Relaxed surfaces of Sc10Ga3Sb3 (Pmm2)

Miller indices refer to the conventional cell with roughly a = 6.0 Å, b = 14.2 Å, c = 8.2 Å. A slab's termination, or an adsorbate's site, needn't be the most stable one. Unless it was free, the lattice is the bulk crystal's, which may come from another functional.

A (102) slab (24 Ga, 24 Sb and 80 Sc atoms), relaxed in r2SCAN with the first 52 atoms held:
128
Lattice="14.2195 0 0 0 14.5453 0 0 0 28.5159" pbc="T T F"
Sc 0 1.104 11.829
Sc 7.11 8.368 11.842
Ga 2.785 0.919 12.101
Ga 11.434 0.919 12.101
Sb 4.29 8.178 12.12
Sb 9.93 8.178 12.12
Ga 7.11 11.608 12.422
Sb 0 4.259 12.534
Sc 2.282 6.077 12.584
Sc 11.937 6.077 12.584
Sc 4.657 13.28 12.596
Sc 9.563 13.28 12.596
Sb 7.11 0.475 12.75
Ga 0 7.78 12.703
Sb 4.288 3.909 13.046
Sb 9.931 3.909 13.046
Ga 2.797 11.131 13.12
Ga 11.423 11.131 13.12
Sc 7.11 3.667 13.4
Sc 0 10.967 13.36
Sc 2.282 8.51 14.246
Sc 11.937 8.51 14.246
Sc 5.443 10.366 14.239
Sc 8.776 10.366 14.239
Sc 1.647 14.012 14.226
Sc 12.572 14.012 14.226
Sc 4.657 1.25 14.316
Sc 9.563 1.25 14.316
Sc 5.343 6.695 14.29
Sc 8.877 6.695 14.29
Sc 1.725 2.964 14.429
Sc 12.495 2.964 14.429
Sc 0 6.062 15.217
Sc 7.11 13.325 15.23
Ga 2.785 5.876 15.489
Ga 11.434 5.876 15.489
Sb 4.29 13.135 15.508
Sb 9.93 13.135 15.508
Ga 7.11 2.02 15.81
Sb 0 9.216 15.922
Sc 4.657 3.691 15.984
Sc 9.563 3.691 15.984
Sc 2.282 11.034 15.972
Sc 11.937 11.034 15.972
Sb 7.11 5.432 16.138
Ga 0 12.737 16.091
Sb 4.288 8.866 16.434
Sb 9.931 8.866 16.434
Ga 2.797 1.543 16.508
Ga 11.423 1.543 16.508
Sc 0 1.379 16.748
Sc 7.11 8.624 16.788
Sc 4.619 5.757 7.623
Sc 9.601 5.757 7.623
Sc 1.656 4.496 7.787
Sc 12.564 4.496 7.787
Sc 1.794 7.818 7.798
Sc 12.426 7.818 7.798
Sb 4.238 3.07 8.536
Sb 9.982 3.07 8.536
Sc 0 10.696 8.706
Sc 7.11 3.479 8.799
Ga 7.11 6.377 8.845
Ga 2.787 10.215 8.795
Ga 11.433 10.215 8.795
Sb 0 13.677 8.955
Sc 4.896 8.294 9.137
Sc 9.324 8.294 9.137
Sc 2.198 0.965 9.225
Sc 12.021 0.965 9.225
Ga 0 2.885 9.275
Sb 7.11 10.225 9.297
Sb 4.318 13.536 9.633
Sb 9.901 13.536 9.633
Ga 2.8 6.246 9.774
Ga 11.419 6.246 9.774
Sc 0 6.105 10.053
Sc 7.11 13.235 10.113
Sc 2.309 3.528 10.84
Sc 11.911 3.528 10.84
Sc 5.397 5.428 10.844
Sc 8.823 5.428 10.844
Sc 4.676 10.857 10.84
Sc 9.543 10.857 10.84
Sc 5.286 1.686 10.871
Sc 8.934 1.686 10.871
Sc 1.672 9.059 10.926
Sc 12.547 9.059 10.926
Sc 1.766 12.523 10.973
Sc 12.453 12.523 10.973
Sc 5.427 0.783 17.61
Sc 8.792 0.783 17.61
Sc 1.671 4.389 17.582
Sc 12.549 4.389 17.582
Sc 2.311 13.458 17.706
Sc 11.908 13.458 17.706
Sc 4.64 6.193 17.753
Sc 9.579 6.193 17.753
Sc 1.771 7.913 17.777
Sc 12.448 7.913 17.777
Sc 5.323 11.705 17.802
Sc 8.897 11.705 17.802
Sc 0 10.967 18.434
Sc 7.11 3.679 18.529
Ga 2.856 10.604 18.643
Ga 11.363 10.604 18.643
Sb 4.265 3.453 18.851
Sb 9.954 3.453 18.851
Ga 7.11 6.807 19.222
Sc 2.1 1.469 19.356
Sc 12.12 1.469 19.356
Sb 0 13.958 19.383
Sc 4.829 8.708 19.489
Sc 9.39 8.708 19.489
Ga 0 3.405 19.653
Sb 7.11 10.514 19.696
Sc 0 6.281 19.895
Sb 4.242 13.917 19.917
Sb 9.978 13.917 19.917
Ga 2.914 6.628 19.971
Ga 11.306 6.628 19.971
Sc 7.11 13.698 19.999
Sc 5.405 5.351 20.837
Sc 8.814 5.351 20.837
Sc 5.504 1.882 20.897
Sc 8.715 1.882 20.897
Sc 2.342 4.192 20.935
Sc 11.878 4.192 20.935

A (121) slab (18 Ga, 18 Sb and 60 Sc atoms), relaxed in r2SCAN with the first 37 atoms held:
96
Lattice="10.1692 0 0 -3.0791 17.2083 0 0 0 26.8924" pbc="T T F"
Ga -0.651 12.428 11.299
Sc -0.423 15.393 11.304
Sb 6.816 15.873 11.254
Sc 1.126 10.319 11.434
Sc 4.624 5.805 11.454
Sb 2.483 15.562 11.707
Sc 1.965 3.38 11.949
Sc 6.891 3.446 11.853
Sb 3.271 8.481 12.08
Sc 4.309 1.054 12.438
Sc 4.604 13.818 12.397
Sb -1.062 8.172 12.535
Sc 6.201 8.609 12.546
Sb 6.41 11.614 12.493
Sc 7.698 0.161 12.621
Sc -0.666 5.322 13.152
Ga 6.656 5.854 13.286
Sc 1.126 13.073 13.311
Sc -2.169 14.048 13.276
Sb 9.395 2.414 13.367
Sc 1.079 0.225 13.516
Ga 2.231 5.572 13.679
Sc 3.618 10.669 13.879
Sc -1.334 10.614 13.959
Ga 0.032 15.711 14.14
Sc 4.309 3.776 14.294
Sc 1.059 8.169 14.411
Ga 6.132 1.663 14.468
Sc 4.456 7.265 14.518
Ga 5.776 15.448 14.546
Sc 2.879 16.03 14.586
Sc 7.698 3.932 15.192
Ga 5.973 9.699 15.303
Sc 6.201 12.663 15.309
Sb 3.271 13.143 15.259
Sc 7.75 7.59 15.438
Sc 1.079 3.076 15.459
Sb 9.181 1.021 7.606
Sc 7.74 8.49 7.854
Sb 6.924 11.242 8.039
Sc -0.091 6.026 8.187
Sc 5.626 5.858 8.361
Sb -0.18 14.455 8.408
Sb 2.458 10.93 8.503
Sc -0.349 11.473 8.548
Sc 1.115 2.843 8.595
Sc 7.769 3.391 8.649
Sc -2.022 16.597 8.616
Sb 2.781 5.246 8.952
Sc 2.915 8.184 9.119
Ga -0.036 8.547 9.216
Sc 1.435 16.829 9.238
Sc 4.636 16.062 9.363
Ga 5.736 8.172 9.746
Sc 4.522 2.959 9.75
Sc 7.232 13.339 9.906
Sc 2.147 13.331 9.972
Ga 6.594 1.251 10.197
Sc 4.715 10.88 10.201
Ga 2.368 1.064 10.38
Ga -0.487 4.337 10.432
Sc 7.854 6.457 10.416
Sc 9.56 1.527 10.595
Sc 8.057 10.051 10.555
Sc 1.115 6.648 11.149
Sb -1.044 12.826 15.747
Sc 3.419 0.7 15.819
Sc 8.56 0.711 15.865
Sb -0.246 5.735 16.077
Sc -2.259 15.504 16.291
Sb 5.619 5.499 16.534
Sc 2.689 5.797 16.498
Sb 2.867 8.817 16.488
Sc 1.064 11.045 16.47
Sc 1.05 14.739 16.782
Sc 6.02 2.634 17.312
Sc 7.849 10.312 17.306
Sc 4.551 11.159 17.295
Sc 4.696 14.705 17.395
Ga 3.028 3.026 17.467
Sb 2.884 16.942 17.473
Ga 8.918 2.937 17.634
Sc 0.158 7.958 17.873
Sc 0.859 1.134 18.013
Sc 5.238 7.942 18.024
Ga 6.713 12.878 17.975
Sc 7.877 5.489 18.318
Ga 2.437 12.738 18.265
Ga -0.724 16.064 18.515
Sc 0.899 4.574 18.604
Sc -0.794 13.216 18.692
Sc 3.921 0.967 19.081
Ga 2.589 6.916 19.129
Sc 4.339 4.837 19.188
Sc 2.624 9.764 19.26
Sb -0.162 10.46 19.278

A (001) slab (12 Ga, 12 Sb and 40 Sc atoms), relaxed in r2SCAN with the first 30 atoms held:
64
Lattice="6.0042 0 0 0 14.2195 0 0 0 31.2401" pbc="T T F"
Ga 3.002 2.797 12.189
Ga 3.002 11.423 12.189
Sc 3.002 0 12.48
Sc 0 7.11 12.693
Sb 0 4.29 13.029
Sb 0 9.93 13.029
Sc 3.002 5.443 13.544
Sc 3.002 8.776 13.544
Ga 0 0 13.736
Sc 1.473 2.282 14.598
Sc 4.531 2.282 14.598
Sc 1.473 11.937 14.598
Sc 4.531 11.937 14.598
Sb 3.002 0 15.583
Sc 0 5.343 15.657
Sc 0 8.877 15.657
Sb 3.002 4.288 16.202
Sb 3.002 9.931 16.202
Sc 3.002 7.11 16.632
Sc 0 0 16.781
Ga 0 2.785 17.11
Ga 0 11.434 17.11
Sc 3.002 1.725 17.878
Sb 0 7.11 17.896
Sc 3.002 12.495 17.878
Sc 1.524 4.657 18.751
Sc 4.481 4.657 18.751
Sc 1.524 9.563 18.751
Sc 4.481 9.563 18.751
Ga 3.002 7.11 19.551
Sc 0 4.842 7.59
Sc 0 9.378 7.59
Sb 3.002 4.35 7.839
Sb 3.002 9.87 7.839
Sc 3.002 7.11 8.583
Sc 0 0 8.819
Ga 0 2.709 9.14
Ga 0 11.51 9.14
Sb 0 7.11 9.441
Sc 3.002 1.794 9.564
Sc 3.002 12.425 9.564
Sc 1.53 4.69 10.533
Sc 4.474 4.69 10.533
Sc 1.53 9.529 10.533
Sc 4.474 9.529 10.533
Ga 3.002 7.11 11.377
Sc 0 1.651 11.58
Sc 0 12.569 11.58
Sc 0 1.702 19.644
Sc 0 12.517 19.644
Ga 3.002 2.786 20.326
Ga 3.002 11.433 20.326
Sc 3.002 0 20.627
Sc 0 7.11 20.729
Sb 0 4.42 21.563
Sb 0 9.799 21.563
Sc 3.002 5.232 21.653
Sc 3.002 8.988 21.653
Ga 0 0 21.775
Sc 1.544 2.129 22.616
Sc 4.46 2.129 22.616
Sc 1.544 12.091 22.616
Sc 4.46 12.091 22.616
Sb 3.002 0 23.87

A (131) slab (24 Ga, 24 Sb and 80 Sc atoms), relaxed in r2SCAN with the first 52 atoms held:
128
Lattice="10.1692 0 0 0.466 20.3357 0 0 0 28.5681" pbc="T T F"
Sc 4.671 14.659 11.8
Sc 4.624 4.353 11.854
Ga 6.656 2.541 12.127
Sb 2.771 6.528 12.139
Sb 6.816 12.73 12.072
Ga 2.894 16.754 12.083
Ga 2.231 2.204 12.473
Sc 2.879 9.422 12.501
Sb 2.483 12.338 12.458
Sc 9.503 2.766 12.627
Sc 9.747 12.764 12.554
Ga 10.201 9.916 12.737
Sc 3.122 19.659 12.672
Sb 10.361 20.14 12.718
Ga 9.677 5.576 13.071
Ga 5.776 9.564 13.067
Sb 9.955 15.72 13.094
Sb 6.028 19.746 13.101
Sc 7.854 7.681 13.316
Sc 8.149 17.9 13.433
Sc 6.891 4.374 14.247
Sc 1.073 7.658 14.227
Sc 8.001 11.058 14.223
Sc 4.671 16.99 14.183
Sc 4.309 1.913 14.349
Sc 1.965 4.291 14.328
Sc 4.624 6.766 14.32
Sc 4.604 11.965 14.296
Sc 2.211 14.452 14.335
Sc 7.163 14.521 14.267
Sc 1.377 17.953 14.341
Sc 7.698 1.002 14.352
Sc 1.079 0.889 15.242
Sc 1.126 11.195 15.189
Sb 9.395 3.064 15.528
Sb 3.271 9.265 15.461
Ga 9.519 13.289 15.472
Ga 3.577 19.412 15.516
Sb 9.107 8.874 15.846
Sc 9.503 5.958 15.89
Sc 6.201 9.3 15.942
Ga 9.321 19.075 15.861
Sc 6.424 19.638 16.015
Ga 6.656 6.452 16.126
Sc 9.747 16.195 16.061
Sb 6.816 16.675 16.106
Ga 6.132 2.111 16.46
Ga 2.231 6.099 16.455
Sb 6.41 12.256 16.483
Sb 2.483 16.281 16.489
Sc 4.309 4.217 16.704
Sc 4.604 14.436 16.822
Sc 8.492 14.49 7.567
Sc 4.731 8.002 7.692
Sc 9.1 11.269 7.721
Sc 1.258 13.479 7.721
Sc 1.171 8.579 7.818
Sc 3.484 11.038 7.785
Sb 6.405 10.213 8.406
Sb 0.382 16.275 8.499
Sc 8.067 7.732 8.725
Ga 0.176 6.18 8.815
Sb 6.218 15.961 8.753
Sc 8.26 18.12 8.769
Ga 5.843 5.865 9.029
Ga 6.317 20.184 8.97
Sc 6.35 13.049 9.135
Sc 6.163 2.983 9.18
Sb 3.235 3.193 9.242
Sc 3.001 6.113 9.169
Sc 3.326 16.258 9.212
Ga 3.485 13.325 9.306
Sb 9.048 2.79 9.641
Sb 3.393 19.225 9.637
Ga 3.051 8.99 9.733
Ga 9.303 12.991 9.774
Sc 1.192 11.087 10.034
Sc 1.046 1.023 10.135
Sc 7.707 0.183 10.843
Sc 4.671 11.079 10.795
Sc 1.384 14.561 10.806
Sc 1.074 4.396 10.858
Sc 7.913 5.304 10.922
Sc 0.262 7.806 10.937
Sc 8.129 10.247 10.915
Sc 8.175 15.429 10.877
Sc 5.746 17.923 10.91
Sc 0.595 17.969 10.868
Sc 4.425 1.163 10.956
Sc 5.481 7.742 10.989
Sc 7.69 4.188 17.641
Sc 3.677 11.087 17.643
Sc 1.292 18.825 17.617
Sc 3.395 0.86 17.659
Sc 8.5 0.872 17.673
Sc 1.088 3.311 17.671
Sc 4.458 7.651 17.704
Sc 1.116 8.475 17.689
Sc 8.835 11.016 17.692
Sc 1.141 13.522 17.667
Sc 8.109 14.45 17.749
Sc 4.568 17.938 17.843
Sc 7.832 7.737 18.463
Sc 8.224 17.847 18.484
Ga 10.459 16.077 18.679
Sb 9.978 5.83 18.77
Ga 6.093 9.846 18.753
Ga 5.99 15.771 18.951
Sb 6.346 19.953 18.999
Sb 5.651 5.472 19.306
Sc 2.719 5.69 19.28
Sc 5.804 2.479 19.365
Sc 6.151 12.788 19.395
Sc 2.963 15.957 19.479
Ga 2.916 2.891 19.616
Sc 0.88 0.903 19.828
Sb 3.219 13.021 19.801
Ga 2.822 18.765 19.847
Ga 8.755 2.672 19.87
Sc 0.999 10.843 19.954
Sb 9.089 12.829 19.982
Sb 2.803 8.508 20.235
Sc 7.938 10.174 20.784
Sc 0.715 4.038 20.92
Sc 7.996 5.228 20.928
Sc 10.139 7.696 20.926
Sc 4.614 10.673 20.923
Sc 5.776 7.809 20.953
